Relaxed surfaces of Te2Ni9Si (P4mm)

Miller indices refer to the conventional cell with roughly a = 3.5 Å, c = 13.6 Å. A slab's termination, or an adsorbate's site, needn't be the most stable one. Unless it was free, the lattice is the bulk crystal's, which may come from another functional.

A (001) slab (9 Ni, 1 Si and 2 Te atoms, net moment 1.5 μB), relaxed in RPBE with the first 7 atoms held:
12
Lattice="3.5707 0 0 0 3.5707 0 0 0 24.7116" pbc="T T F"
Te 0 0 5.85
Ni 1.785 0 7.647
Ni 0 1.785 7.647
Ni 0 0 9.367
Si 1.785 1.785 9.362
Ni 1.785 0 11.054
Ni 0 1.785 11.054
Ni 0 0 12.803
Ni 1.785 1.785 12.862
Ni 1.785 0 14.605
Ni 0 1.785 14.605
Te 1.785 1.785 16.385

A (001) slab with H added as an adsorbate (1 H, 36 Ni, 4 Si and 8 Te atoms, net moment 5.2 μB), relaxed in RPBE with the first 28 atoms held:
49
Lattice="7.1414 0 0 0 7.1414 0 0 0 24.7116" pbc="T T F"
Te 0 0 5.85
Te 3.571 0 5.85
Te 0 3.571 5.85
Te 3.571 3.571 5.85
Ni 1.785 0 7.647
Ni 5.356 0 7.647
Ni 0 1.785 7.647
Ni 3.571 1.785 7.647
Ni 1.785 3.571 7.647
Ni 5.356 3.571 7.647
Ni 0 5.356 7.647
Ni 3.571 5.356 7.647
Ni 0 0 9.367
Ni 3.571 0 9.367
Si 1.785 1.785 9.362
Si 5.356 1.785 9.362
Ni 0 3.571 9.367
Ni 3.571 3.571 9.367
Si 1.785 5.356 9.362
Si 5.356 5.356 9.362
Ni 1.785 0 11.054
Ni 5.356 0 11.054
Ni 0 1.785 11.054
Ni 3.571 1.785 11.054
Ni 1.785 3.571 11.054
Ni 5.356 3.571 11.054
Ni 0 5.356 11.054
Ni 3.571 5.356 11.054
Ni 0 0 12.804
Ni 3.571 0 12.782
Ni 0 3.571 12.806
Ni 3.571 3.571 12.804
Ni 1.777 1.793 12.863
Ni 5.364 1.793 12.863
Ni 1.777 5.348 12.863
Ni 5.364 5.348 12.863
Ni 1.77 0 14.633
H 3.571 0 14.551
Ni 5.371 0 14.633
Ni 0 1.786 14.613
Ni 3.571 1.801 14.633
Ni 1.785 3.571 14.613
Ni 5.356 3.571 14.613
Ni 3.571 5.341 14.633
Ni 0 5.356 14.613
Te 1.765 1.805 16.414
Te 5.376 1.805 16.414
Te 1.765 5.336 16.414
Te 5.376 5.336 16.414

A (001) slab with CO added as an adsorbate (1 C, 36 Ni, 1 O, 4 Si and 8 Te atoms, net moment 6.3 μB), relaxed in RPBE with the first 20 atoms held:
50
Lattice="7.1414 0 0 0 7.1414 0 0 0 24.7116" pbc="T T F"
Te 1.785 1.785 5.846
Te 5.356 1.785 5.846
Te 1.785 5.356 5.846
Te 5.356 5.356 5.846
Ni 1.785 0 7.627
Ni 5.356 0 7.627
Ni 0 1.785 7.627
Ni 3.571 1.785 7.627
Ni 1.785 3.571 7.627
Ni 5.356 3.571 7.627
Ni 0 5.356 7.627
Ni 3.571 5.356 7.627
Ni 0 0 9.427
Ni 3.571 0 9.427
Ni 1.785 1.785 9.371
Ni 5.356 1.785 9.371
Ni 0 3.571 9.427
Ni 3.571 3.571 9.427
Ni 1.785 5.356 9.371
Ni 5.356 5.356 9.371
Ni 1.785 0 11.176
Ni 5.356 0 11.176
Ni 0 1.785 11.176
Ni 3.571 1.785 11.176
Ni 1.785 3.571 11.176
Ni 5.356 3.571 11.176
Ni 0 5.356 11.176
Ni 3.571 5.356 11.176
Ni 0 0 12.88
Ni 3.571 0 12.88
Si 1.785 1.785 12.878
Si 5.356 1.785 12.878
Ni 0 3.571 12.88
Ni 3.571 3.571 12.88
Si 1.785 5.356 12.878
Si 5.356 5.356 12.878
Ni 1.785 0 14.596
Ni 5.356 0 14.596
Ni 0 1.785 14.596
Ni 3.571 1.785 14.596
Ni 1.785 3.571 14.596
Ni 5.356 3.571 14.596
Ni 0 5.356 14.596
Ni 3.571 5.356 14.596
Te 0 0 16.394
Te 3.571 0 16.394
Te 0 3.571 16.395
Te 3.571 3.571 16.394
C 0 6.813 21.113
O 0 0.742 21.504
